Relaxed point defects in P4ZnBe (P21/c)

Each is one defect in a periodic cell, named by the atoms that it adds and removes. Nearby atoms may have rearranged, and its site needn't be the most stable one. Unless it was free, the lattice is the bulk crystal's, which may come from another functional.

One Be vacancy (Be7P32Zn8, charge -2), loosely relaxed in r2SCAN:
47
Lattice="7.0467 0 7.1752 1.5654 6.9341 -7.1773 -1.5654 6.9341 7.1773" pbc="T T T"
P 1.732 5.225 -4.325
P 2.697 7.172 -4.05
P 3.601 7.318 -2.055
Zn 5.627 6.275 -1.579
Be 0.557 1.683 -0.808
Be 0.567 8.613 -0.832
P 0.895 12.148 -0.752
P 0.902 5.217 -0.747
P 1.984 3.327 -0.479
P 2.058 7.059 -0.525
P 1.982 10.264 -0.481
P 6.579 6.846 0.51
P 2.81 3.11 1.536
P 2.821 10.028 1.529
Zn 2.986 7.596 1.6
Zn 4.847 4.148 1.984
P 5.031 6.547 2.043
Zn 4.897 11.03 1.993
Be -0.186 8.702 2.774
P 0.161 5.135 2.853
P 1.218 3.251 3.022
P 1.21 7.075 3.117
P 1.272 10.272 3.053
P 5.768 3.595 4.108
P 5.855 6.833 4.071
P 5.771 10.477 4.138
P 6.977 8.697 4.295
Be 7.242 5.179 4.383
Zn 2.173 2.798 5.138
P 2.039 7.338 5.136
Zn 2.185 9.744 5.185
P 4.21 3.858 5.622
Zn 4.084 6.276 5.559
P 4.216 10.789 5.655
P 0.478 7.058 6.649
P 5.076 3.558 7.625
P 4.989 6.801 7.706
P 5.06 10.542 7.656
P 6.134 8.646 7.923
P 6.179 1.721 7.972
Be 6.454 5.223 8
Be 6.457 12.196 8
Zn 1.363 7.606 8.808
P 3.422 6.526 9.214
P 4.261 6.789 11.228
P 5.349 8.681 11.493
Be 5.664 5.142 11.554

One Be vacancy (Be7P32Zn8, charge -1, atomic moments summing to 0.6 μB), loosely relaxed in r2SCAN:
47
Lattice="7.0467 0 7.1752 1.5654 6.9341 -7.1773 -1.5654 6.9341 7.1773" pbc="T T T"
P 1.735 5.212 -4.317
P 2.722 7.143 -4.031
P 3.614 7.311 -2.043
Zn 5.645 6.268 -1.586
Be 0.6 1.703 -0.773
Be 0.597 8.616 -0.847
P 0.894 12.153 -0.755
P 0.901 5.218 -0.748
P 2.003 3.344 -0.484
P 2.058 7.055 -0.528
P 1.981 10.273 -0.485
P 6.594 6.852 0.555
P 2.829 3.107 1.526
P 2.822 10.013 1.522
Zn 2.969 7.593 1.597
Zn 4.861 4.144 1.979
P 5.007 6.543 2.039
Zn 4.856 11.073 1.997
P 0.162 5.142 2.845
Be -0.175 8.693 2.783
P 1.21 3.237 2.967
P 1.278 10.268 3.045
P 1.212 7.065 3.119
P 5.774 3.586 4.112
P 5.826 6.802 4.07
P 5.774 10.487 4.119
P 6.918 8.658 4.28
Be 7.244 5.17 4.385
Zn 2.151 2.783 5.121
P 2.032 7.333 5.138
Zn 2.195 9.735 5.175
P 4.199 3.84 5.609
Zn 4.052 6.256 5.577
P 4.225 10.783 5.652
P 0.485 7.051 6.662
P 5.047 3.608 7.631
P 5.076 10.547 7.649
P 4.986 6.817 7.705
P 6.141 8.653 7.917
P 6.134 1.768 7.97
Be 6.455 5.248 7.996
Be 6.474 12.194 8.009
Zn 1.368 7.607 8.813
P 3.426 6.553 9.224
P 4.275 6.789 11.238
P 5.348 8.679 11.517
Be 5.676 5.143 11.551

One Zn vacancy (Be8P32Zn7, charge -2), loosely relaxed in r2SCAN:
47
Lattice="7.0467 0 7.1752 1.5654 6.9341 -7.1773 -1.5654 6.9341 7.1773" pbc="T T T"
Be 1.438 8.665 -4.405
P 1.674 5.21 -4.316
P 2.868 7.031 -4.124
P 3.581 7.309 -2.071
Zn 5.645 6.293 -1.621
Be 0.642 1.649 -0.785
Be 0.586 8.628 -0.816
P 0.909 12.184 -0.77
P 0.902 5.216 -0.748
P 2.045 7.062 -0.531
P 1.975 10.278 -0.479
P 2.005 3.336 -0.445
P 6.567 6.816 0.521
P 2.833 3.115 1.53
P 2.813 10.036 1.535
Zn 2.97 7.6 1.587
Zn 4.838 4.141 1.986
P 5.016 6.55 2.04
Zn 4.822 11.203 1.978
P 0.124 5.177 2.839
Be -0.192 8.695 2.77
P 1.305 3.348 3.031
P 1.212 7.065 3.101
P 1.252 10.287 3.055
P 5.782 3.564 4.123
P 5.831 6.801 4.061
P 5.77 10.52 4.092
P 6.938 8.684 4.309
Be 7.224 5.156 4.4
P 2.009 7.309 5.135
Zn 2.178 2.781 5.169
Zn 2.176 9.711 5.187
P 4.225 3.835 5.638
Zn 4.059 6.281 5.594
P 4.229 10.775 5.631
P 0.558 7.023 6.746
P 5.061 10.537 7.643
P 5.05 3.605 7.653
P 4.972 6.791 7.732
P 6.153 1.724 7.923
P 6.13 8.639 7.909
Be 6.455 5.249 7.983
Be 6.471 12.179 7.982
P 3.342 6.672 9.199
P 4.273 6.775 11.197
P 5.372 8.652 11.528
Be 5.668 5.16 11.565

One P vacancy (Be8P31Zn8, charge +1), relaxed in r2SCAN:
47
Lattice="7.0467 0 7.1752 1.5654 6.9341 -7.1773 -1.5654 6.9341 7.1773" pbc="T T T"
Be 1.417 8.775 -4.454
P 1.638 5.178 -4.331
P 2.733 7.061 -4.069
P 3.597 7.321 -2.069
Zn 5.634 6.272 -1.614
Be 0.598 8.628 -0.831
P 0.876 12.129 -0.771
Be 0.628 1.756 -0.732
P 0.942 5.163 -0.685
P 2.051 7.058 -0.534
P 1.984 10.279 -0.514
P 1.989 3.366 -0.109
P 6.525 6.824 0.515
P 2.799 10.063 1.536
Zn 2.946 7.638 1.597
Zn 4.845 11.098 1.977
Zn 5.111 4.214 2.051
P 4.976 6.57 2.054
P 1.414 3.382 2.706
P 0.181 5.145 2.803
Be -0.194 8.715 2.784
P 1.197 7.078 3.115
P 1.239 10.304 3.092
P 5.844 6.829 4.066
P 5.762 10.518 4.089
P 5.769 3.556 4.161
P 6.944 8.706 4.31
Be 7.209 5.154 4.421
Zn 2.183 2.79 5.043
P 2.026 7.332 5.138
Zn 2.133 9.734 5.309
P 4.19 3.861 5.621
Zn 4.06 6.289 5.565
P 4.214 10.781 5.611
P 0.459 7.035 6.636
P 5.02 3.61 7.628
P 5.06 10.512 7.599
P 4.983 6.837 7.687
P 6.091 1.724 7.907
P 6.155 8.654 7.911
Be 6.41 5.262 7.975
Be 6.419 12.183 7.97
Zn 1.337 7.066 8.769
P 3.494 6.598 9.247
P 4.31 6.803 11.257
Be 5.678 5.135 11.541
P 5.397 8.696 11.553

One P vacancy (Be8P31Zn8, charge -1), loosely relaxed in r2SCAN:
47
Lattice="7.0467 0 7.1752 1.5654 6.9341 -7.1773 -1.5654 6.9341 7.1773" pbc="T T T"
Be 1.5 8.813 -4.386
P 1.656 5.177 -4.335
P 2.763 7.069 -4.037
P 3.593 7.341 -2.016
Zn 5.627 6.27 -1.601
Be 0.681 1.813 -0.786
P 0.922 5.148 -0.783
Be 0.572 8.622 -0.825
P 0.871 12.154 -0.751
P 2.001 7.036 -0.545
P 1.956 10.276 -0.476
P 2.123 3.375 -0.395
P 6.563 6.851 0.523
P 2.79 10.04 1.518
Zn 2.901 7.589 1.577
Zn 4.916 4.176 2.022
P 4.967 6.573 2.02
Zn 4.862 11.054 1.985
Be -0.204 8.704 2.777
P 0.173 5.103 2.877
P 1.498 3.384 3.013
P 1.255 10.282 3.039
P 1.174 7.052 3.118
P 5.816 6.825 4.037
P 5.721 3.568 4.135
P 5.783 10.527 4.109
P 6.939 8.695 4.305
Be 7.192 5.174 4.393
P 2.043 7.343 5.115
Zn 2.095 2.832 5.159
Zn 2.095 9.769 5.161
Zn 4.058 6.255 5.57
P 4.195 10.77 5.592
P 4.189 3.818 5.674
P 0.468 7.072 6.619
P 5.007 10.521 7.612
P 5.08 3.614 7.663
P 5.021 6.79 7.696
P 6.185 1.747 7.938
P 6.123 8.657 7.912
Be 6.522 5.226 8.002
Be 6.419 12.186 7.985
Zn 1.342 7.157 8.759
P 3.493 6.558 9.231
P 4.28 6.804 11.25
P 5.361 8.704 11.53
Be 5.69 5.164 11.555

One P vacancy (Be8P31Zn8, charge -3), relaxed in r2SCAN:
47
Lattice="7.0467 0 7.1752 1.5654 6.9341 -7.1773 -1.5654 6.9341 7.1773" pbc="T T T"
Be 1.246 8.85 -4.399
P 1.712 5.261 -4.313
P 2.756 7.21 -4.116
P 3.622 7.502 -2.13
Zn 5.636 6.31 -1.645
Be 0.633 1.693 -0.778
Be 0.612 8.613 -0.817
P 0.885 12.175 -0.765
P 0.957 5.198 -0.663
P 2.116 7.087 -0.548
P 1.982 10.315 -0.527
P 2.064 3.318 -0.373
P 6.547 6.783 0.504
P 2.833 10.083 1.485
P 2.912 3.026 1.617
Zn 2.958 7.64 1.656
Zn 4.908 4.052 1.933
P 4.998 6.505 2.038
Zn 4.894 11.055 1.978
Be -0.07 8.706 2.807
P 0.106 4.065 3.023
P 1.246 7.044 3.121
P 1.306 10.344 3.054
P 5.822 3.566 4.095
P 5.795 6.744 4.083
P 5.714 10.489 4.152
P 6.85 8.621 4.347
Be 7.26 5.159 4.454
Zn 1.85 3.148 4.628
P 2.078 7.391 5.113
Zn 2.161 9.75 5.24
P 4.171 3.814 5.522
Zn 4.073 6.257 5.632
P 4.189 10.783 5.687
P 0.528 7.042 6.638
P 5.015 3.558 7.558
P 5.13 10.522 7.644
P 5.129 6.705 7.792
P 6.108 1.692 7.897
P 6.208 8.622 7.951
Be 6.479 12.197 7.991
Be 6.608 5.01 8.223
Zn 1.477 7.638 8.739
P 3.499 6.514 9.236
P 4.369 6.733 11.23
Be 5.72 4.993 11.522
P 5.427 8.667 11.517

One P vacancy (Be8P31Zn8, charge -2, atomic moments summing to 0.5 μB), relaxed in r2SCAN:
47
Lattice="7.0467 0 7.1752 1.5654 6.9341 -7.1773 -1.5654 6.9341 7.1773" pbc="T T T"
Be 1.271 8.79 -4.416
P 1.706 5.247 -4.326
P 2.746 7.183 -4.105
P 3.603 7.433 -2.112
Zn 5.668 6.307 -1.661
Be 0.621 1.699 -0.805
Be 0.598 8.617 -0.815
P 0.911 12.191 -0.778
P 0.932 5.21 -0.694
P 2.093 7.083 -0.521
P 1.964 10.31 -0.479
P 2.04 3.346 -0.437
P 6.532 6.78 0.503
P 2.83 10.08 1.516
P 2.778 3.142 1.593
Zn 2.928 7.641 1.679
Zn 4.848 4.09 1.944
P 4.976 6.522 2.029
Zn 4.876 11.087 1.978
Be -0.084 8.705 2.803
P 0.298 3.928 2.977
P 1.22 7.024 3.147
P 1.292 10.337 3.06
P 5.792 3.562 4.088
P 5.793 6.757 4.059
P 5.774 10.498 4.117
P 6.873 8.622 4.333
Be 7.233 5.164 4.424
Zn 1.957 2.993 4.936
P 2.084 7.408 5.124
Zn 2.203 9.766 5.208
P 4.177 3.841 5.547
Zn 4.081 6.284 5.634
P 4.239 10.799 5.638
P 0.534 7.076 6.648
P 5.014 3.548 7.571
P 5.09 10.512 7.636
P 5.12 6.705 7.794
P 6.109 1.677 7.885
P 6.19 8.625 7.949
Be 6.463 12.186 7.974
Be 6.588 4.999 8.201
Zn 1.427 7.704 8.774
P 3.478 6.56 9.227
P 4.394 6.73 11.206
Be 5.845 5.01 11.474
P 5.414 8.675 11.5

One interstitial Be atom (Be9P32Zn8, charge +2), loosely relaxed in r2SCAN:
49
Lattice="7.0467 0 7.1752 1.5654 6.9341 -7.1773 -1.5654 6.9341 7.1773" pbc="T T T"
Be 1.401 8.674 -4.44
P 1.639 5.165 -4.342
P 2.766 7.023 -4.047
P 3.622 7.296 -2.024
Zn 5.635 6.216 -1.637
Be 0.62 1.662 -0.774
P 0.822 5.191 -0.841
Be 0.644 8.563 -0.788
P 0.862 12.129 -0.794
P 1.973 3.361 -0.501
P 2.081 6.937 -0.47
P 1.977 10.279 -0.518
P 6.541 6.784 0.48
P 2.7 3.829 1.498
Be 2.752 6.012 1.532
P 2.776 10.352 1.506
Zn 3.528 8.243 1.688
Zn 4.934 3.656 1.979
P 5.02 6.533 2.026
Zn 4.956 11.133 1.996
Be -0.115 8.645 2.723
P 0.013 5.147 2.861
P 1.275 6.938 3.036
P 1.244 3.37 3.053
P 1.251 10.29 3.059
P 5.807 3.516 4.111
P 5.8 6.797 4.051
P 5.777 10.472 4.113
Be 7.167 5.166 4.327
P 6.96 8.645 4.318
P 2.077 7.285 5.086
Zn 2.188 2.779 5.159
Zn 2.177 9.701 5.177
P 4.234 3.786 5.607
Zn 4.07 6.201 5.578
P 4.219 10.731 5.613
P 0.495 6.998 6.595
P 5.059 3.562 7.613
P 5.086 10.483 7.606
P 5.016 6.795 7.674
P 6.131 1.68 7.907
P 6.179 8.611 7.89
Be 6.446 5.211 7.963
Be 6.442 12.159 7.97
Zn 1.351 7.005 8.744
P 3.524 6.596 9.23
P 4.28 6.813 11.253
P 5.445 8.643 11.517
Be 5.602 5.154 11.573

One interstitial Be atom (Be9P32Zn8, charge -2), loosely relaxed in r2SCAN:
49
Lattice="7.0467 0 7.1752 1.5654 6.9341 -7.1773 -1.5654 6.9341 7.1773" pbc="T T T"
P 1.677 5.185 -4.323
Be 1.448 8.731 -4.302
P 2.782 7.051 -4.02
P 3.596 7.284 -1.985
Zn 5.626 6.251 -1.473
P 1.869 3.48 -1.447
Be 0.633 1.719 -0.935
P 0.82 5.284 -0.797
Be 0.544 8.63 -0.831
P 0.857 12.2 -0.722
P 2.007 7.079 -0.506
P 1.934 10.294 -0.478
Be 1.159 3.402 0.487
P 6.462 6.91 0.596
P 2.766 10.006 1.499
Zn 2.933 7.57 1.611
P 2.729 3.088 1.747
P 4.888 6.426 2.012
Zn 4.821 11.004 1.992
Zn 4.767 4.077 2.07
Be -0.204 8.685 2.792
P 0.132 5.145 2.947
P 1.271 10.256 3.059
P 1.193 7.051 3.152
P 1.318 3.362 3.361
P 5.728 6.77 4.001
P 5.786 10.506 4.127
P 5.733 3.534 4.161
P 6.886 8.627 4.302
Be 7.162 5.144 4.362
Zn 2.395 9.645 5.107
P 2.057 7.292 5.158
Zn 2.221 2.751 5.386
Zn 4.086 6.211 5.605
P 4.244 3.799 5.742
P 4.279 10.775 5.671
P 0.482 7.1 6.662
P 5.092 3.612 7.735
P 5.009 6.794 7.731
P 5.044 10.55 7.71
P 6.131 8.664 7.935
P 6.556 2.034 7.976
Be 6.374 12.266 8.011
Be 6.47 5.2 8.07
Zn 1.379 7.657 8.804
P 3.397 6.496 9.185
P 4.157 6.768 11.222
P 5.298 8.611 11.472
Be 5.623 5.192 11.599

One interstitial Be atom (Be9P32Zn8, charge -4), loosely relaxed in r2SCAN:
49
Lattice="7.0467 0 7.1752 1.5654 6.9341 -7.1773 -1.5654 6.9341 7.1773" pbc="T T T"
Be 1.391 8.633 -4.414
P 1.587 5.217 -4.343
P 2.835 7.035 -4.086
P 3.717 7.529 -2.073
Zn 5.673 6.183 -1.815
Be 0.565 1.659 -0.784
P 0.845 5.085 -0.732
Be 0.728 8.59 -0.748
P 0.886 12.112 -0.734
P 1.997 3.266 -0.492
P 2.07 10.287 -0.48
P 2.134 6.9 -0.424
Be 4.183 6.711 -0.06
P 6.437 6.79 0.367
P 2.795 3.064 1.55
P 2.783 10.133 1.614
Zn 3.078 7.798 1.694
Zn 4.786 4.232 1.94
Zn 4.857 11.105 2.041
P 5.081 6.584 2.112
Be -0.19 8.686 2.745
P 0.106 5.205 2.79
P 1.254 7.084 2.996
P 1.218 3.341 3.072
P 1.178 10.307 3.11
P 5.785 3.592 4.068
P 5.863 10.47 4.099
Be 7.204 5.16 4.444
P 5.847 6.811 4.367
P 7.043 8.635 4.398
Zn 2.234 2.908 5.123
P 1.935 7.303 5.111
Zn 2.166 9.695 5.177
P 4.254 3.886 5.623
Zn 3.964 6.28 5.598
P 4.244 10.75 5.554
P 0.435 7.031 6.746
P 5.04 6.81 7.61
P 4.988 10.525 7.635
P 4.989 3.576 7.673
P 6.082 1.68 7.904
P 6.165 8.668 7.884
Be 6.375 12.168 7.941
Be 6.417 5.197 7.957
Zn 1.454 7.6 8.817
P 3.525 6.562 9.216
P 4.307 6.789 11.229
P 5.397 8.686 11.517
Be 5.702 5.16 11.573

One interstitial Be atom (Be9P32Zn8, charge +1, atomic moments summing to 0.4 μB), loosely relaxed in r2SCAN:
49
Lattice="7.0467 0 7.1752 1.5654 6.9341 -7.1773 -1.5654 6.9341 7.1773" pbc="T T T"
P 1.633 5.172 -4.353
Be 1.402 8.678 -4.449
P 2.768 7.027 -4.062
P 3.596 7.279 -2.02
Zn 5.63 6.224 -1.646
Be 0.634 1.67 -0.767
P 0.824 5.187 -0.848
Be 0.656 8.568 -0.782
P 0.866 12.13 -0.788
P 1.988 3.372 -0.511
P 1.992 10.286 -0.528
P 2.071 6.927 -0.425
P 6.551 6.796 0.464
P 2.699 3.818 1.503
Be 2.726 5.996 1.523
P 2.765 10.353 1.513
Zn 3.507 8.235 1.705
Zn 4.932 3.671 1.985
P 5.027 6.552 2.024
Zn 4.948 11.132 2.009
Be -0.109 8.643 2.712
P 0.01 5.157 2.855
P 1.29 6.943 2.982
P 1.231 3.376 3.07
P 1.241 10.294 3.078
P 5.816 3.517 4.114
P 5.804 6.793 4.065
P 5.792 10.475 4.118
Be 7.176 5.166 4.326
P 6.972 8.641 4.324
P 2.044 7.268 5.074
Zn 2.188 2.754 5.156
Zn 2.178 9.675 5.177
P 4.231 3.79 5.597
Zn 4.055 6.211 5.563
P 4.216 10.734 5.602
P 0.493 6.997 6.636
P 5.045 3.564 7.616
P 5.076 10.481 7.604
P 5.021 6.796 7.662
P 6.139 1.692 7.897
P 6.182 8.616 7.882
Be 6.448 5.207 7.955
Be 6.439 12.161 7.961
Zn 1.354 6.987 8.768
P 3.534 6.599 9.232
P 4.287 6.811 11.259
P 5.461 8.641 11.52
Be 5.616 5.155 11.579

One interstitial Be atom (Be9P32Zn8, charge -1, atomic moments summing to 0.5 μB), loosely relaxed in r2SCAN:
49
Lattice="7.0467 0 7.1752 1.5654 6.9341 -7.1773 -1.5654 6.9341 7.1773" pbc="T T T"
P 1.691 5.178 -4.302
Be 1.426 8.724 -4.305
P 2.789 7.051 -4.022
P 3.592 7.296 -1.983
Zn 5.643 6.277 -1.53
P 1.835 3.438 -1.41
Be 0.588 1.693 -0.928
P 0.819 5.273 -0.785
Be 0.555 8.627 -0.812
P 0.877 12.188 -0.727
P 2.018 7.067 -0.495
P 1.944 10.286 -0.466
Be 1.119 3.348 0.511
P 6.569 6.877 0.566
P 2.772 10.021 1.512
Zn 2.951 7.606 1.606
P 2.722 3.092 1.747
Zn 4.767 4.127 2.032
P 4.957 6.521 2.009
Zn 4.814 11.03 1.999
Be -0.195 8.685 2.802
P 0.132 5.154 2.945
P 1.211 7.054 3.147
P 1.282 10.256 3.072
P 1.293 3.352 3.347
P 5.76 6.789 4.017
P 5.724 3.559 4.139
P 5.782 10.522 4.131
P 6.887 8.651 4.329
Be 7.17 5.145 4.372
Zn 2.385 9.651 5.122
P 2.055 7.302 5.16
Zn 2.206 2.757 5.379
Zn 4.087 6.234 5.601
P 4.232 3.815 5.715
P 4.274 10.792 5.683
P 0.48 7.099 6.661
P 5.072 3.602 7.715
P 5.015 6.786 7.727
P 5.051 10.542 7.713
P 6.14 8.655 7.946
P 6.349 1.857 7.962
Be 6.44 12.215 8.025
Be 6.475 5.196 8.074
Zn 1.382 7.663 8.802
P 3.398 6.505 9.175
P 4.168 6.78 11.201
P 5.285 8.63 11.463
Be 5.627 5.199 11.599

One interstitial Zn atom (Be8P32Zn9, charge -2), relaxed in r2SCAN:
49
Lattice="7.0467 0 7.1752 1.5654 6.9341 -7.1773 -1.5654 6.9341 7.1773" pbc="T T T"
P 1.59 5.166 -4.352
Be 1.314 8.637 -4.404
P 2.749 7.029 -4.105
P 3.537 7.283 -2.068
Zn 5.561 6.208 -1.653
Be 0.557 1.668 -0.827
P 0.862 5.162 -0.798
Be 0.585 8.614 -0.797
P 0.878 12.118 -0.75
P 1.998 3.297 -0.606
P 2.042 7.008 -0.494
P 2.016 10.26 -0.515
P 6.592 6.779 0.376
P 2.658 3.12 1.541
Zn 2.672 5.55 1.459
P 2.744 10.174 1.554
Zn 3.239 7.946 1.689
Zn 4.848 4.026 1.977
P 5.087 6.528 2.04
Zn 4.838 11.133 1.995
Be -0.182 8.642 2.736
P 0.016 5.122 2.876
P 1.271 6.971 3.067
P 1.187 10.273 3.109
P 1.132 3.285 3.204
P 5.779 3.554 4.085
P 5.772 10.498 4.085
P 5.754 6.788 4.183
P 6.907 8.642 4.345
Be 7.167 5.169 4.376
P 1.979 7.279 5.131
Zn 2.204 2.73 5.228
Zn 2.206 9.666 5.151
P 4.234 3.797 5.634
Zn 3.994 6.202 5.604
P 4.214 10.743 5.618
P 0.437 7.039 6.688
P 5.019 6.779 7.645
P 5.007 3.577 7.681
P 5.009 10.516 7.655
P 6.122 1.702 7.901
P 6.129 8.639 7.893
Be 6.455 5.194 7.979
Be 6.437 12.148 7.953
Zn 1.377 7.562 8.786
P 3.468 6.588 9.207
P 4.199 6.791 11.27
P 5.36 8.635 11.492
Be 5.594 5.163 11.609

One interstitial Zn atom (Be8P32Zn9, charge -4), loosely relaxed in r2SCAN:
49
Lattice="7.0467 0 7.1752 1.5654 6.9341 -7.1773 -1.5654 6.9341 7.1773" pbc="T T T"
P 1.64 5.2 -4.338
Be 1.427 8.709 -4.348
P 2.826 7.072 -4.059
P 3.615 7.317 -2.022
Zn 5.57 6.127 -1.583
Be 0.631 1.752 -0.853
P 2.207 3.378 -0.904
P 0.923 5.22 -0.848
Be 0.559 8.647 -0.832
P 0.878 12.181 -0.749
P 2.013 7.081 -0.545
P 1.992 10.278 -0.489
P 6.407 6.759 0.491
Zn 0.656 3.42 1.036
P 2.83 3.111 1.482
P 2.729 10.031 1.545
Zn 2.95 7.618 1.582
Zn 4.824 4.102 2.004
P 4.911 6.452 2.018
Zn 4.757 11.102 1.959
Be -0.192 8.669 2.801
P 0.112 5.173 2.942
P 1.237 7.051 3.126
P 1.213 10.273 3.096
P 1.257 3.365 3.474
P 5.732 6.823 4.045
P 5.832 10.536 4.004
P 5.801 3.563 4.06
Be 7.163 5.209 4.339
P 6.928 8.669 4.311
Zn 2.442 9.65 4.981
P 2.048 7.308 5.137
Zn 2.286 2.752 5.454
Zn 4.057 6.193 5.589
P 4.354 10.714 5.598
P 4.278 3.833 5.695
P 0.478 7.094 6.663
P 4.983 3.596 7.742
P 4.999 6.829 7.663
P 5.057 10.538 7.74
P 6.189 1.712 7.937
P 6.161 8.672 7.945
Be 6.414 5.258 7.995
Be 6.412 12.211 7.987
Zn 1.428 7.689 8.769
P 3.445 6.563 9.213
P 4.178 6.805 11.291
P 5.36 8.649 11.507
Be 5.62 5.213 11.586

One interstitial P atom (Be8P33Zn8, charge +1), loosely relaxed in r2SCAN:
49
Lattice="7.0467 0 7.1752 1.5654 6.9341 -7.1773 -1.5654 6.9341 7.1773" pbc="T T T"
Be 1.334 8.746 -4.383
P 1.676 5.19 -4.228
P 2.726 7.09 -3.949
P 3.548 7.321 -1.952
Zn 5.604 6.29 -1.576
Be 0.398 1.732 -0.75
Be 0.492 8.531 -0.768
P 0.862 5.166 -0.729
P 1.994 7.001 -0.462
P 1.928 3.263 -0.439
P 1.883 10.1 -0.394
P 6.466 6.906 0.55
P 2.803 3.106 1.553
Zn 2.932 7.6 1.614
P 2.76 10.031 1.586
Zn 4.867 4.167 1.978
Zn 4.767 11.122 1.998
P 4.962 6.565 2.077
P 0.112 5.193 2.765
Be -0.233 8.722 2.812
P 1.25 3.366 3.076
P 1.166 7.081 3.061
P 1.234 10.283 3.116
P 5.889 6.811 4.039
P 5.725 3.582 4.12
P 5.731 10.519 4.116
Be 7.205 5.14 4.434
P 6.91 8.706 4.357
P 2.192 7.426 4.96
Zn 2.136 2.77 5.235
Zn 2.159 9.805 5.248
Zn 4.178 6.326 5.514
P 4.153 3.898 5.614
P 4.229 10.817 5.671
P -0.276 5.127 6.047
P 1.51 6.216 6.583
P -0.549 6.835 7.356
P 4.917 3.711 7.647
P 4.919 6.885 7.722
P 5.123 10.633 7.652
Be 6.385 5.292 7.946
P 5.968 1.862 7.971
P 6.094 8.692 7.962
Be 6.436 12.368 8.148
Zn 1.402 7.684 9.027
P 3.403 6.562 9.269
P 4.238 6.818 11.269
Be 5.626 5.176 11.411
P 5.32 8.69 11.54

One interstitial P atom (Be8P33Zn8, charge +3), loosely relaxed in r2SCAN:
49
Lattice="7.0467 0 7.1752 1.5654 6.9341 -7.1773 -1.5654 6.9341 7.1773" pbc="T T T"
Be 1.458 8.685 -4.425
P 1.581 5.189 -4.268
P 2.796 6.992 -4.043
P 3.637 7.332 -2.03
Zn 5.65 6.287 -1.569
Be 0.661 1.772 -0.789
Be 0.642 8.685 -0.776
P 0.865 12.229 -0.823
P 0.875 5.287 -0.736
P 2.007 3.457 -0.532
P 2.072 7.093 -0.529
P 1.996 10.381 -0.538
P 6.619 6.842 0.516
P 2.839 3.319 1.513
P 2.728 10.683 1.49
Zn 2.957 7.131 1.592
Zn 4.983 4.239 2.023
Zn 4.927 10.33 1.997
P 5.118 6.652 2.07
Be -0.137 8.731 2.744
P 0.169 5.172 2.849
P 1.312 3.333 3.117
P 1.227 7.068 3.115
P 1.267 10.353 3.056
P 5.859 6.877 4.109
P 5.818 10.521 4.132
P 5.787 3.637 4.154
Be 7.184 5.215 4.444
P 7.022 8.705 4.356
P 2.102 7.37 5.092
Zn 2.24 2.787 5.222
Zn 2.235 9.776 5.154
Zn 4.085 6.27 5.581
P 4.257 10.807 5.624
P 4.234 3.857 5.662
P 0.529 7.105 6.59
P 5.097 10.557 7.628
P 5.089 3.569 7.655
P 5.03 6.854 7.688
P 6.224 1.722 7.91
P 6.181 8.688 7.907
Be 6.445 5.244 8.029
P 2.386 8.495 8.036
Be 6.48 12.202 8.002
Zn 1.297 6.101 8.874
P 3.473 6.955 9.223
P 4.239 6.982 11.253
Be 5.622 5.26 11.462
P 5.444 8.782 11.521

One interstitial P atom (Be8P33Zn8, charge -1), loosely relaxed in r2SCAN:
49
Lattice="7.0467 0 7.1752 1.5654 6.9341 -7.1773 -1.5654 6.9341 7.1773" pbc="T T T"
P 1.753 5.153 -4.356
Be 1.395 8.679 -4.44
P 2.804 7.053 -4.072
P 3.622 7.308 -2.058
Zn 5.657 6.232 -1.61
P 0.713 5.349 -0.904
Be 0.619 8.598 -0.855
Be 0.617 1.628 -0.817
P 0.928 12.118 -0.799
P 1.758 3.487 -0.608
P 2.039 7.041 -0.579
P 2.008 10.236 -0.513
P 6.597 6.783 0.493
P 2.541 3.886 1.353
P 2.826 9.956 1.51
Zn 2.957 7.496 1.553
Zn 5.228 3.992 1.979
P 5.013 6.462 1.963
Zn 4.893 10.906 1.95
Be -0.118 8.71 2.788
P 0.047 5.21 2.852
P 1.213 3.381 3.018
P 1.227 7.043 3.125
P 1.37 10.271 3.129
P 5.799 6.794 3.968
P 5.801 10.475 4.071
P 5.869 3.563 4.153
Be 7.208 5.231 4.269
P 6.94 8.647 4.287
Zn 2.202 2.795 5.115
P 2.065 7.296 5.133
Zn 4.096 6.243 5.545
P 4.261 3.814 5.596
Zn 2.272 9.623 5.635
P 4.324 10.756 5.642
P 0.523 6.986 6.658
P 5.088 3.569 7.605
P 5.338 10.585 7.558
P 4.959 6.825 7.694
P 6.164 1.686 7.885
P 6.211 8.623 7.916
Be 6.422 5.282 7.953
Be 6.592 12.232 7.959
P 2.383 9.255 8.225
Zn 1.444 7.271 8.816
P 3.489 6.324 9.237
P 4.263 6.768 11.23
P 5.396 8.628 11.493
Be 5.637 5.146 11.564

One interstitial P atom (Be8P33Zn8, charge -3), loosely relaxed in r2SCAN:
49
Lattice="7.0467 0 7.1752 1.5654 6.9341 -7.1773 -1.5654 6.9341 7.1773" pbc="T T T"
Be 1.423 8.717 -4.392
P 1.646 5.192 -4.338
P 2.76 7.053 -4.133
P 3.589 7.369 -2.129
Zn 5.651 6.402 -1.624
Be 0.654 1.712 -0.795
P 0.875 5.235 -0.774
Be 0.681 8.643 -0.834
P 0.889 12.141 -0.752
P 2.06 7.061 -0.585
P 2.021 10.286 -0.46
P 2.021 3.378 -0.435
P 4.155 5.236 0.112
P 6.569 6.922 0.5
P 2.766 2.865 1.577
Zn 2.964 7.629 1.589
P 2.86 10.07 1.58
P 4.924 6.406 1.871
Zn 4.819 3.89 2.011
Zn 4.95 11.028 2.068
P 0.148 5.181 2.842
Be -0.13 8.707 2.773
P 1.279 3.344 3.091
P 1.248 7.069 3.122
P 1.292 10.302 3.072
P 5.87 6.917 4.029
P 5.789 3.589 4.135
P 5.798 10.462 4.177
Be 7.178 5.229 4.386
P 7.075 8.707 4.367
Zn 2.212 2.834 5.193
P 2.079 7.311 5.154
Zn 2.214 9.726 5.201
Zn 4.181 6.334 5.554
P 4.253 3.876 5.682
P 4.13 10.934 5.727
P 0.492 7.036 6.652
P 5.102 3.605 7.676
P 5.052 6.829 7.698
P 5.056 10.478 7.68
P 6.275 1.76 7.936
P 6.251 8.649 7.916
Be 6.475 5.254 7.982
Be 6.402 12.201 7.974
Zn 1.4 7.448 8.758
P 3.5 6.528 9.21
P 4.325 6.823 11.227
P 5.42 8.705 11.511
Be 5.661 5.13 11.572
